Relaxed structures from a DFT study of an adlayer of MeCp on Ir(211)

They can include metastable forms and reference structures, such as a clean host or a free molecule. Learned potentials proposed many of the starting structures, and made any amorphous part.

A slab (C18H21Ir120), relaxed in rev-vdW-DF2 with the first 60 atoms held:
159
Lattice="13.643 0 0 -2.7286 13.3674 0 0 0 27.5" pbc="T T F"
Ir 6.822 0 6
Ir -0.273 1.337 6
Ir 6.276 2.674 6
Ir -0.819 4.01 6
Ir 5.73 5.347 6
Ir -1.364 6.684 6
Ir 5.184 8.02 6
Ir -1.91 9.357 6
Ir 4.639 10.694 6
Ir -2.456 12.031 6
Ir 2.183 0.446 6.788
Ir 8.732 1.782 6.788
Ir 1.637 3.119 6.788
Ir 8.186 4.456 6.788
Ir 1.091 5.792 6.788
Ir 7.64 7.129 6.788
Ir 0.546 8.466 6.788
Ir 7.094 9.803 6.788
Ir 0 11.139 6.788
Ir 6.549 12.476 6.788
Ir 11.187 0.891 7.575
Ir 4.093 2.228 7.575
Ir 10.642 3.565 7.575
Ir 3.547 4.901 7.575
Ir 10.096 6.238 7.575
Ir 3.002 7.575 7.575
Ir 9.55 8.912 7.575
Ir 2.456 10.248 7.575
Ir 9.004 11.585 7.575
Ir 1.91 12.922 7.575
Ir 0 0 8.363
Ir 6.549 1.337 8.363
Ir -0.546 2.674 8.363
Ir 6.003 4.01 8.363
Ir -1.091 5.347 8.363
Ir 5.457 6.684 8.363
Ir -1.637 8.02 8.363
Ir 4.912 9.357 8.363
Ir -2.183 10.694 8.363
Ir 4.366 12.031 8.363
Ir 9.004 0.446 9.151
Ir 1.91 1.782 9.151
Ir 8.459 3.119 9.151
Ir 1.364 4.456 9.151
Ir 7.913 5.792 9.151
Ir 0.819 7.129 9.151
Ir 7.367 8.466 9.151
Ir 0.273 9.803 9.151
Ir 6.822 11.139 9.151
Ir -0.273 12.476 9.151
Ir 4.366 0.891 9.938
Ir 10.914 2.228 9.938
Ir 3.82 3.565 9.938
Ir 10.369 4.901 9.938
Ir 3.274 6.238 9.938
Ir 9.823 7.575 9.938
Ir 2.729 8.912 9.938
Ir 9.277 10.248 9.938
Ir 2.183 11.585 9.938
Ir 8.732 12.922 9.938
Ir 13.348 1.329 10.726
Ir 6.248 2.663 10.717
Ir 12.8 4.006 10.717
Ir 5.7 5.339 10.72
Ir 12.254 6.679 10.715
Ir 5.155 8.028 10.718
Ir 11.708 9.358 10.725
Ir 4.619 10.692 10.724
Ir 11.168 12.026 10.728
Ir 4.067 13.359 10.731
Ir 2.169 0.433 11.479
Ir 8.707 1.767 11.451
Ir 1.612 3.104 11.456
Ir 8.149 4.449 11.453
Ir 1.064 5.783 11.45
Ir 7.604 7.131 11.459
Ir 0.516 8.467 11.454
Ir 7.064 9.809 11.479
Ir -0.02 11.147 11.474
Ir 6.53 12.46 11.479
Ir 10.642 3.555 12.25
Ir 10.095 6.25 12.247
Ir 11.201 0.873 12.284
Ir 4.096 2.229 12.324
Ir 3.549 4.898 12.295
Ir 3.003 7.557 12.277
Ir 9.553 8.937 12.283
Ir 2.466 10.266 12.279
Ir 9.008 11.587 12.286
Ir 1.911 12.928 12.288
Ir 0.007 -0.001 13.13
Ir 6.549 1.342 13.137
Ir 13.085 2.668 13.145
Ir 6 4.001 13.101
Ir 12.534 5.349 13.141
Ir 5.448 6.687 13.093
Ir 11.996 8.016 13.138
Ir 4.906 9.361 13.148
Ir -2.18 10.7 13.128
Ir 4.371 12.036 13.129
Ir 1.297 4.454 13.749
Ir 8.968 0.483 13.764
Ir 1.869 1.806 13.764
Ir 8.432 3.121 13.779
Ir 7.885 5.779 13.789
Ir 0.784 7.121 13.77
Ir 7.349 8.426 13.765
Ir 0.242 9.761 13.758
Ir 6.771 11.119 13.911
Ir -0.331 12.448 13.911
Ir 10.81 2.257 14.497
Ir 10.27 4.882 14.493
Ir 9.741 7.511 14.493
Ir 2.625 8.88 14.49
Ir 4.275 0.878 14.561
Ir 3.74 3.576 14.592
Ir 3.199 6.26 14.586
Ir 9.216 10.193 14.561
Ir 2.107 11.519 14.556
Ir 8.632 12.943 14.559
H 6.884 5.627 15.805
C 6.986 11.15 16.093
C -0.125 12.455 16.085
C 3.217 0.426 16.377
C 8.108 10.197 16.392
C 0.977 11.479 16.384
C 7.573 12.499 16.383
H 5.994 10.913 16.493
H -1.12 12.236 16.49
C 4.624 0.26 16.643
C 2.952 4.083 16.554
C 2.655 5.545 16.555
C 9.316 10.943 16.642
H 2.614 1.257 16.742
C 4.392 3.941 16.653
C 4.977 5.259 16.696
C 3.922 6.238 16.663
H 0.765 10.469 16.739
C 2.205 12.182 16.669
C 8.986 12.387 16.666
H 6.958 13.331 16.731
C 6.408 5.547 16.83
H 7.919 9.192 16.773
H 2.229 3.359 16.93
H 1.703 5.943 16.908
H 4.926 3.065 17.017
H 4.063 7.265 17.002
H 13.554 0.087 17.053
H 10.197 10.546 17.15
H 4.299 12.167 17.149
H 5.258 0.975 17.173
H 6.955 4.739 17.337
H 6.6 6.514 17.317
H 3.505 10.576 17.293
C 12.526 0.017 17.44
H 12.08 1.02 17.377
C 3.372 11.656 17.45
H 3.222 11.838 18.53
H 9.855 13.089 18.504

A slab (C24H28Ir120), relaxed in rev-vdW-DF2 with the first 60 atoms held:
172
Lattice="13.643 0 0 -2.7286 13.3674 0 0 0 27.5" pbc="T T F"
Ir 6.822 0 6
Ir -0.273 1.337 6
Ir 6.276 2.674 6
Ir -0.819 4.01 6
Ir 5.73 5.347 6
Ir -1.364 6.684 6
Ir 5.184 8.02 6
Ir -1.91 9.357 6
Ir 4.639 10.694 6
Ir -2.456 12.031 6
Ir 2.183 0.446 6.788
Ir 8.732 1.782 6.788
Ir 1.637 3.119 6.788
Ir 8.186 4.456 6.788
Ir 1.091 5.792 6.788
Ir 7.64 7.129 6.788
Ir 0.546 8.466 6.788
Ir 7.094 9.803 6.788
Ir 0 11.139 6.788
Ir 6.549 12.476 6.788
Ir 11.187 0.891 7.575
Ir 4.093 2.228 7.575
Ir 10.642 3.565 7.575
Ir 3.547 4.901 7.575
Ir 10.096 6.238 7.575
Ir 3.002 7.575 7.575
Ir 9.55 8.912 7.575
Ir 2.456 10.248 7.575
Ir 9.004 11.585 7.575
Ir 1.91 12.922 7.575
Ir 0 0 8.363
Ir 6.549 1.337 8.363
Ir -0.546 2.674 8.363
Ir 6.003 4.01 8.363
Ir -1.091 5.347 8.363
Ir 5.457 6.684 8.363
Ir -1.637 8.02 8.363
Ir 4.912 9.357 8.363
Ir -2.183 10.694 8.363
Ir 4.366 12.031 8.363
Ir 9.004 0.446 9.151
Ir 1.91 1.782 9.151
Ir 8.459 3.119 9.151
Ir 1.364 4.456 9.151
Ir 7.913 5.792 9.151
Ir 0.819 7.129 9.151
Ir 7.367 8.466 9.151
Ir 0.273 9.803 9.151
Ir 6.822 11.139 9.151
Ir -0.273 12.476 9.151
Ir 4.366 0.891 9.938
Ir 10.914 2.228 9.938
Ir 3.82 3.565 9.938
Ir 10.369 4.901 9.938
Ir 3.274 6.238 9.938
Ir 9.823 7.575 9.938
Ir 2.729 8.912 9.938
Ir 9.277 10.248 9.938
Ir 2.183 11.585 9.938
Ir 8.732 12.922 9.938
Ir 13.345 1.33 10.73
Ir 6.252 2.66 10.726
Ir 12.799 3.999 10.717
Ir 5.703 5.341 10.715
Ir 12.251 6.673 10.717
Ir 5.156 8.019 10.712
Ir 11.703 9.364 10.713
Ir 4.613 10.697 10.723
Ir 11.168 12.027 10.721
Ir 4.072 13.363 10.727
Ir 7.613 7.121 11.45
Ir 2.167 0.434 11.475
Ir 8.716 1.769 11.477
Ir 1.625 3.106 11.46
Ir 8.162 4.441 11.457
Ir 1.067 5.781 11.46
Ir 0.512 8.464 11.453
Ir 7.062 9.804 11.454
Ir -0.03 11.146 11.474
Ir 6.526 12.483 11.475
Ir 11.187 0.897 12.286
Ir 4.1 2.229 12.334
Ir 10.646 3.566 12.322
Ir 3.548 4.894 12.281
Ir 10.099 6.232 12.291
Ir 3.004 7.561 12.269
Ir 9.552 8.892 12.274
Ir 2.463 10.263 12.272
Ir 9.013 11.606 12.279
Ir 1.91 12.932 12.286
Ir 0.001 0.002 13.124
Ir 6.555 1.337 13.139
Ir -0.539 2.67 13.14
Ir 6.002 4.009 13.114
Ir -1.087 5.337 13.102
Ir 5.453 6.689 13.11
Ir 11.995 8.022 13.085
Ir 4.905 9.353 13.139
Ir 11.447 10.69 13.142
Ir 4.367 12.037 13.125
Ir 7.859 5.795 13.749
Ir 1.874 1.8 13.768
Ir 8.427 3.141 13.763
Ir 1.309 4.443 13.776
Ir 0.785 7.125 13.781
Ir 7.338 8.461 13.773
Ir 0.243 9.756 13.753
Ir 6.79 11.098 13.76
Ir 8.944 0.428 13.913
Ir -0.336 12.44 13.89
Ir 2.635 8.889 14.483
Ir 9.173 10.22 14.489
Ir 4.265 0.863 14.575
Ir 10.835 2.22 14.558
Ir 3.8 3.586 14.588
Ir 10.309 4.919 14.59
Ir 3.231 6.262 14.556
Ir 9.748 7.599 14.591
Ir 2.104 11.517 14.551
Ir 8.649 12.858 14.56
H -0.153 6.941 15.812
C 9.148 0.466 16.086
C -0.159 12.389 16.06
H 6.809 4.555 16.181
C 3.157 0.364 16.36
C 9.784 1.793 16.376
C 4.681 4.486 16.424
C 4.317 5.933 16.395
C 0.955 11.433 16.363
H -1.156 12.155 16.45
C 7.505 12.838 16.383
H 8.146 0.283 16.494
C 11.189 1.605 16.641
C 11.023 5.327 16.633
C 9.577 5.415 16.565
H 5.054 6.715 16.585
C 9.228 6.867 16.565
C 4.563 0.229 16.659
C 11.475 0.153 16.669
H 2.515 1.178 16.695
H 9.194 2.632 16.745
H 6.2 2.967 16.68
C 3.462 3.758 16.732
C 2.902 6.038 16.706
C 11.556 6.666 16.688
C 10.47 7.605 16.67
H 0.759 10.416 16.708
H 7.278 11.831 16.737
C 2.169 12.15 16.674
C 6.061 4.05 16.813
C 2.385 4.704 16.811
C -0.666 7.005 16.823
H 8.267 7.236 16.924
H 1.341 4.444 16.988
H 11.593 4.465 16.979
H 8.9 4.671 16.985
H 10.577 8.637 17.006
H 2.388 6.921 17.081
H 4.282 11.996 17.105
H 13.567 0.099 17.156
H 5.158 0.953 17.221
H 11.831 2.312 17.17
H 3.432 2.78 17.206
H -0.51 8.034 17.177
H 10.012 11.894 17.307
H 3.367 10.502 17.367
H -0.135 6.291 17.471
C 3.321 11.597 17.46
C 9.9 12.977 17.458
H 6.257 4.316 17.869
H 3.218 11.858 18.53
H 9.751 13.169 18.537

A slab (C24H28Ir120), relaxed in rev-vdW-DF2 with the first 60 atoms held:
172
Lattice="13.643 0 0 -2.7286 13.3674 0 0 0 27.5" pbc="T T F"
Ir 6.822 0 6
Ir -0.273 1.337 6
Ir 6.276 2.674 6
Ir -0.819 4.01 6
Ir 5.73 5.347 6
Ir -1.364 6.684 6
Ir 5.184 8.02 6
Ir -1.91 9.357 6
Ir 4.639 10.694 6
Ir -2.456 12.031 6
Ir 2.183 0.446 6.788
Ir 8.732 1.782 6.788
Ir 1.637 3.119 6.788
Ir 8.186 4.456 6.788
Ir 1.091 5.792 6.788
Ir 7.64 7.129 6.788
Ir 0.546 8.466 6.788
Ir 7.094 9.803 6.788
Ir 0 11.139 6.788
Ir 6.549 12.476 6.788
Ir 11.187 0.891 7.575
Ir 4.093 2.228 7.575
Ir 10.642 3.565 7.575
Ir 3.547 4.901 7.575
Ir 10.096 6.238 7.575
Ir 3.002 7.575 7.575
Ir 9.55 8.912 7.575
Ir 2.456 10.248 7.575
Ir 9.004 11.585 7.575
Ir 1.91 12.922 7.575
Ir 0 0 8.363
Ir 6.549 1.337 8.363
Ir -0.546 2.674 8.363
Ir 6.003 4.01 8.363
Ir -1.091 5.347 8.363
Ir 5.457 6.684 8.363
Ir -1.637 8.02 8.363
Ir 4.912 9.357 8.363
Ir -2.183 10.694 8.363
Ir 4.366 12.031 8.363
Ir 9.004 0.446 9.151
Ir 1.91 1.782 9.151
Ir 8.459 3.119 9.151
Ir 1.364 4.456 9.151
Ir 7.913 5.792 9.151
Ir 0.819 7.129 9.151
Ir 7.367 8.466 9.151
Ir 0.273 9.803 9.151
Ir 6.822 11.139 9.151
Ir -0.273 12.476 9.151
Ir 4.366 0.891 9.938
Ir 10.914 2.228 9.938
Ir 3.82 3.565 9.938
Ir 10.369 4.901 9.938
Ir 3.274 6.238 9.938
Ir 9.823 7.575 9.938
Ir 2.729 8.912 9.938
Ir 9.277 10.248 9.938
Ir 2.183 11.585 9.938
Ir 8.732 12.922 9.938
Ir 6.799 -0.001 10.727
Ir 13.347 1.333 10.736
Ir 6.251 2.663 10.735
Ir 12.805 4.001 10.72
Ir 5.702 5.341 10.725
Ir 12.254 6.669 10.719
Ir 5.161 8.017 10.713
Ir 11.7 9.363 10.717
Ir 4.617 10.696 10.719
Ir 11.165 12.03 10.72
Ir 7.621 7.121 11.449
Ir 2.166 0.441 11.481
Ir 8.715 1.77 11.479
Ir 1.622 3.116 11.481
Ir 8.165 4.442 11.456
Ir 1.073 5.768 11.471
Ir 0.51 8.459 11.451
Ir 7.066 9.803 11.455
Ir -0.032 11.15 11.471
Ir 6.528 12.486 11.476
Ir 11.187 0.902 12.288
Ir 4.106 2.23 12.337
Ir 10.646 3.567 12.32
Ir 3.547 4.895 12.28
Ir 10.099 6.231 12.271
Ir 3.01 7.566 12.254
Ir 9.55 8.878 12.293
Ir 2.465 10.262 12.258
Ir 9.009 11.607 12.283
Ir 1.91 12.933 12.283
Ir 6.55 1.337 13.137
Ir -0.544 2.679 13.135
Ir 6.006 4.021 13.141
Ir -1.088 5.338 13.104
Ir 5.462 6.692 13.129
Ir 11.996 8.021 13.086
Ir 4.901 9.356 13.13
Ir 11.445 10.695 13.139
Ir 4.368 12.037 13.123
Ir -2.729 13.365 13.13
Ir 0.775 7.149 13.745
Ir 0.239 9.76 13.745
Ir 1.868 1.778 13.765
Ir 8.417 3.144 13.765
Ir 7.858 5.801 13.754
Ir 7.335 8.462 13.772
Ir 6.786 11.102 13.76
Ir 8.944 0.424 13.912
Ir 1.305 4.453 13.936
Ir -0.336 12.435 13.903
Ir 3.188 6.289 14.527
Ir 2.635 8.893 14.466
Ir 9.169 10.236 14.488
Ir 2.113 11.509 14.532
Ir 4.272 0.854 14.584
Ir 10.82 2.229 14.556
Ir 3.751 3.561 14.571
Ir 10.3 4.931 14.563
Ir 8.655 12.87 14.566
Ir 9.779 7.622 14.65
C 9.146 0.457 16.086
C 1.571 4.593 16.121
C -0.108 12.343 16.077
H -1.299 7.583 16.169
C 11.368 7.108 16.273
C 3.246 0.299 16.387
C 9.725 1.81 16.361
C 2.724 3.68 16.429
C 11.177 5.643 16.369
C 2.133 5.961 16.368
C 0.989 11.361 16.354
C 7.544 12.878 16.4
H 8.152 0.238 16.493
H -1.104 12.131 16.484
C 11.133 1.691 16.646
H 0.594 4.347 16.558
C 3.929 4.447 16.649
C 9.755 5.438 16.59
C 3.552 5.872 16.617
C 9.144 6.797 16.641
C 4.653 0.128 16.651
C 11.482 0.253 16.674
H 9.091 2.634 16.686
H 11.975 4.984 16.718
H 1.506 6.796 16.683
C 10.187 7.794 16.736
H 0.78 10.338 16.673
C 2.227 12.045 16.653
H 2.633 1.09 16.807
H 7.355 11.873 16.784
H 2.547 2.728 16.92
H 6.062 4.479 16.909
H 8.11 6.975 16.937
H 10.909 9.797 17.021
H 4.344 11.838 17.039
H -0.053 0.283 17.083
H 4.155 6.643 17.1
H 5.28 0.834 17.199
H 11.732 2.432 17.181
H 9.325 4.609 17.154
H 5.312 2.917 17.291
H 9.156 9.597 17.313
H 3.399 10.364 17.309
H 10.096 12.06 17.322
C 5.175 4.003 17.357
C 10.143 9.12 17.429
C 3.381 11.459 17.412
C 9.951 13.142 17.438
H 5.133 4.292 18.423
H 12.564 0.002 18.514
H 10.335 8.99 18.51
H 3.306 11.712 18.486

A slab (C24H28Ir120), relaxed in rev-vdW-DF2 with the first 60 atoms held:
172
Lattice="13.643 0 0 -2.7286 13.3674 0 0 0 27.5" pbc="T T F"
Ir 6.822 0 6
Ir -0.273 1.337 6
Ir 6.276 2.674 6
Ir -0.819 4.01 6
Ir 5.73 5.347 6
Ir -1.364 6.684 6
Ir 5.184 8.02 6
Ir -1.91 9.357 6
Ir 4.639 10.694 6
Ir -2.456 12.031 6
Ir 2.183 0.446 6.788
Ir 8.732 1.782 6.788
Ir 1.637 3.119 6.788
Ir 8.186 4.456 6.788
Ir 1.091 5.792 6.788
Ir 7.64 7.129 6.788
Ir 0.546 8.466 6.788
Ir 7.094 9.803 6.788
Ir 0 11.139 6.788
Ir 6.549 12.476 6.788
Ir 11.187 0.891 7.575
Ir 4.093 2.228 7.575
Ir 10.642 3.565 7.575
Ir 3.547 4.901 7.575
Ir 10.096 6.238 7.575
Ir 3.002 7.575 7.575
Ir 9.55 8.912 7.575
Ir 2.456 10.248 7.575
Ir 9.004 11.585 7.575
Ir 1.91 12.922 7.575
Ir 0 0 8.363
Ir 6.549 1.337 8.363
Ir -0.546 2.674 8.363
Ir 6.003 4.01 8.363
Ir -1.091 5.347 8.363
Ir 5.457 6.684 8.363
Ir -1.637 8.02 8.363
Ir 4.912 9.357 8.363
Ir -2.183 10.694 8.363
Ir 4.366 12.031 8.363
Ir 9.004 0.446 9.151
Ir 1.91 1.782 9.151
Ir 8.459 3.119 9.151
Ir 1.364 4.456 9.151
Ir 7.913 5.792 9.151
Ir 0.819 7.129 9.151
Ir 7.367 8.466 9.151
Ir 0.273 9.803 9.151
Ir 6.822 11.139 9.151
Ir -0.273 12.476 9.151
Ir 4.366 0.891 9.938
Ir 10.914 2.228 9.938
Ir 3.82 3.565 9.938
Ir 10.369 4.901 9.938
Ir 3.274 6.238 9.938
Ir 9.823 7.575 9.938
Ir 2.729 8.912 9.938
Ir 9.277 10.248 9.938
Ir 2.183 11.585 9.938
Ir 8.732 12.922 9.938
Ir 13.345 1.329 10.729
Ir 6.252 2.659 10.723
Ir 12.799 3.999 10.716
Ir 5.702 5.341 10.721
Ir 12.249 6.675 10.716
Ir 5.156 8.02 10.711
Ir 11.703 9.367 10.714
Ir 4.613 10.695 10.722
Ir 11.167 12.027 10.722
Ir 4.072 13.364 10.727
Ir 2.168 0.433 11.477
Ir 8.719 1.771 11.479
Ir 1.624 3.105 11.451
Ir 8.161 4.443 11.462
Ir 1.064 5.782 11.453
Ir 7.614 7.12 11.455
Ir 0.513 8.464 11.455
Ir 7.064 9.804 11.454
Ir -0.028 11.148 11.476
Ir 6.527 12.484 11.474
Ir 11.187 0.898 12.286
Ir 4.101 2.225 12.328
Ir 10.645 3.57 12.323
Ir 3.55 4.893 12.294
Ir 10.096 6.238 12.29
Ir 3.006 7.557 12.272
Ir 9.553 8.897 12.274
Ir 2.465 10.26 12.271
Ir 9.012 11.607 12.279
Ir 1.913 12.928 12.284
Ir 0.006 0.005 13.129
Ir 6.562 1.34 13.133
Ir -0.543 2.672 13.137
Ir 6.001 4.002 13.105
Ir 12.55 5.341 13.099
Ir 5.45 6.692 13.101
Ir 12.001 8.023 13.084
Ir 4.907 9.351 13.14
Ir 11.454 10.698 13.146
Ir 4.369 12.035 13.123
Ir 1.305 4.449 13.749
Ir 1.875 1.798 13.762
Ir 8.429 3.146 13.77
Ir 7.857 5.792 13.767
Ir 0.793 7.125 13.778
Ir 7.341 8.463 13.776
Ir 0.246 9.763 13.755
Ir 6.791 11.1 13.76
Ir 8.946 0.428 13.913
Ir -0.33 12.453 13.913
Ir 2.637 8.88 14.486
Ir 9.174 10.226 14.489
Ir 2.108 11.512 14.545
Ir 4.293 0.872 14.564
Ir 10.835 2.223 14.558
Ir 3.734 3.559 14.597
Ir 10.322 4.932 14.593
Ir 3.206 6.253 14.586
Ir 9.755 7.608 14.59
Ir 8.653 12.861 14.561
H -0.09 6.978 15.835
H 6.825 5.552 15.889
C 9.15 0.463 16.087
C -0.099 12.462 16.094
C 3.285 0.413 16.392
C 9.776 1.795 16.373
C 0.977 11.457 16.371
C 7.515 12.845 16.387
H 8.15 0.272 16.495
C 2.838 4.056 16.529
C 2.629 5.534 16.534
H -1.097 12.269 16.506
C 4.693 0.202 16.635
C 11.182 1.62 16.641
C 9.649 5.448 16.577
C 11.098 5.397 16.608
C 9.268 6.895 16.575
C 11.479 0.17 16.669
H 9.18 2.633 16.734
C 4.256 3.825 16.699
C 4.916 5.099 16.724
C 3.934 6.15 16.659
C 11.595 6.752 16.663
C 10.49 7.661 16.665
H 0.744 10.445 16.71
H 7.295 11.837 16.744
C 2.233 12.113 16.653
H 2.713 1.252 16.789
H 2.054 3.365 16.842
C -0.642 7.134 16.811
H 11.698 4.551 16.943
C 6.361 5.29 16.881
H 1.71 5.981 16.9
H 8.309 7.259 16.935
H 9.01 4.69 17.027
H 4.134 7.164 17.006
H 10.577 8.698 16.99
H 4.346 11.854 17.031
H 13.573 0.134 17.146
H 4.723 2.92 17.083
H -0.518 8.194 17.07
H 5.355 0.899 17.156
H 11.817 2.333 17.172
H 6.854 4.373 17.231
H 3.359 10.416 17.344
H 10.034 11.922 17.302
C 3.376 11.513 17.42
C 9.912 13.004 17.454
H 6.583 6.127 17.56
H -0.135 6.5 17.555
H 3.315 11.795 18.487
H 9.767 13.195 18.533

A slab (C24H28Ir120), relaxed in rev-vdW-DF2 with the first 60 atoms held:
172
Lattice="13.643 0 0 -2.7286 13.3674 0 0 0 27.5" pbc="T T F"
Ir 6.822 0 6
Ir -0.273 1.337 6
Ir 6.276 2.674 6
Ir -0.819 4.01 6
Ir 5.73 5.347 6
Ir -1.364 6.684 6
Ir 5.184 8.02 6
Ir -1.91 9.357 6
Ir 4.639 10.694 6
Ir -2.456 12.031 6
Ir 2.183 0.446 6.788
Ir 8.732 1.782 6.788
Ir 1.637 3.119 6.788
Ir 8.186 4.456 6.788
Ir 1.091 5.792 6.788
Ir 7.64 7.129 6.788
Ir 0.546 8.466 6.788
Ir 7.094 9.803 6.788
Ir 0 11.139 6.788
Ir 6.549 12.476 6.788
Ir 11.187 0.891 7.575
Ir 4.093 2.228 7.575
Ir 10.642 3.565 7.575
Ir 3.547 4.901 7.575
Ir 10.096 6.238 7.575
Ir 3.002 7.575 7.575
Ir 9.55 8.912 7.575
Ir 2.456 10.248 7.575
Ir 9.004 11.585 7.575
Ir 1.91 12.922 7.575
Ir 0 0 8.363
Ir 6.549 1.337 8.363
Ir -0.546 2.674 8.363
Ir 6.003 4.01 8.363
Ir -1.091 5.347 8.363
Ir 5.457 6.684 8.363
Ir -1.637 8.02 8.363
Ir 4.912 9.357 8.363
Ir -2.183 10.694 8.363
Ir 4.366 12.031 8.363
Ir 9.004 0.446 9.151
Ir 1.91 1.782 9.151
Ir 8.459 3.119 9.151
Ir 1.364 4.456 9.151
Ir 7.913 5.792 9.151
Ir 0.819 7.129 9.151
Ir 7.367 8.466 9.151
Ir 0.273 9.803 9.151
Ir 6.822 11.139 9.151
Ir -0.273 12.476 9.151
Ir 4.366 0.891 9.938
Ir 10.914 2.228 9.938
Ir 3.82 3.565 9.938
Ir 10.369 4.901 9.938
Ir 3.274 6.238 9.938
Ir 9.823 7.575 9.938
Ir 2.729 8.912 9.938
Ir 9.277 10.248 9.938
Ir 2.183 11.585 9.938
Ir 8.732 12.922 9.938
Ir 13.345 1.328 10.73
Ir 6.252 2.659 10.724
Ir 12.799 3.999 10.714
Ir 5.701 5.342 10.721
Ir 12.25 6.674 10.711
Ir 5.156 8.021 10.712
Ir 11.701 9.365 10.718
Ir 4.615 10.695 10.723
Ir 11.166 12.029 10.722
Ir 4.071 13.364 10.727
Ir 1.066 5.78 11.447
Ir 2.168 0.433 11.478
Ir 8.718 1.771 11.479
Ir 1.623 3.105 11.452
Ir 8.159 4.444 11.463
Ir 7.613 7.121 11.458
Ir 0.513 8.466 11.455
Ir 7.068 9.802 11.459
Ir -0.029 11.148 11.477
Ir 6.527 12.483 11.475
Ir 11.185 0.9 12.285
Ir 4.103 2.229 12.331
Ir 10.643 3.569 12.315
Ir 3.55 4.896 12.295
Ir 10.095 6.237 12.271
Ir 3.006 7.559 12.271
Ir 9.555 8.885 12.291
Ir 2.467 10.261 12.273
Ir 9.01 11.608 12.285
Ir 1.912 12.93 12.285
Ir 0.006 0.005 13.131
Ir 6.558 1.337 13.13
Ir -0.546 2.672 13.137
Ir 6.003 4.008 13.105
Ir -1.092 5.344 13.096
Ir 5.45 6.697 13.104
Ir -1.63 8.02 13.077
Ir 4.903 9.355 13.137
Ir 11.454 10.7 13.143
Ir 4.369 12.034 13.125
Ir 1.301 4.453 13.747
Ir 1.874 1.8 13.763
Ir 8.423 3.147 13.769
Ir 7.857 5.801 13.77
Ir 0.8 7.123 13.764
Ir 7.351 8.457 13.78
Ir 0.247 9.762 13.756
Ir 6.789 11.101 13.762
Ir 8.945 0.427 13.912
Ir -0.331 12.455 13.914
Ir 2.63 8.877 14.487
Ir 9.173 10.237 14.49
Ir 2.105 11.514 14.547
Ir 4.29 0.874 14.566
Ir 10.825 2.23 14.551
Ir 3.733 3.566 14.597
Ir 10.31 4.937 14.563
Ir 3.195 6.256 14.588
Ir 9.8 7.628 14.646
Ir 8.656 12.872 14.567
H 6.802 5.627 15.88
H -1.082 7.474 16.01
C 9.146 0.468 16.085
C -0.106 12.467 16.095
C 11.569 7.059 16.19
C 11.297 5.616 16.321
C 3.28 0.417 16.393
C 9.732 1.819 16.359
C 0.969 11.46 16.372
C 7.54 12.884 16.399
H 8.151 0.253 16.493
C 2.846 4.059 16.531
C 2.596 5.531 16.536
H -1.104 12.28 16.508
C 4.687 0.205 16.638
C 11.139 1.693 16.642
H 12.08 4.917 16.624
C 9.88 5.495 16.617
C 11.48 0.253 16.675
H 9.106 2.65 16.683
C 4.271 3.865 16.692
C 4.898 5.159 16.727
C 3.885 6.18 16.673
C 9.35 6.89 16.685
C 10.454 7.825 16.674
H 0.734 10.448 16.709
C 2.224 12.116 16.656
H 2.709 1.257 16.79
H 11.273 9.809 16.807
H 7.345 11.88 16.782
H 2.083 3.35 16.855
C 6.338 5.399 16.881
H 1.654 5.957 16.881
H 4.057 7.199 17.021
H 4.336 11.853 17.042
H 13.581 0.292 17.112
H 4.763 2.971 17.073
H 8.372 7.145 17.084
H 5.348 0.902 17.16
H 11.744 2.432 17.173
H 9.438 4.69 17.207
H 6.866 4.52 17.277
C 10.534 9.175 17.319
H 9.556 9.683 17.289
H 10.097 12.06 17.321
H 3.346 10.416 17.35
C 3.364 11.513 17.427
C 9.942 13.139 17.448
H 6.524 6.278 17.516
H 10.835 9.071 18.378
H 3.299 11.795 18.494
H 9.811 13.352 18.526
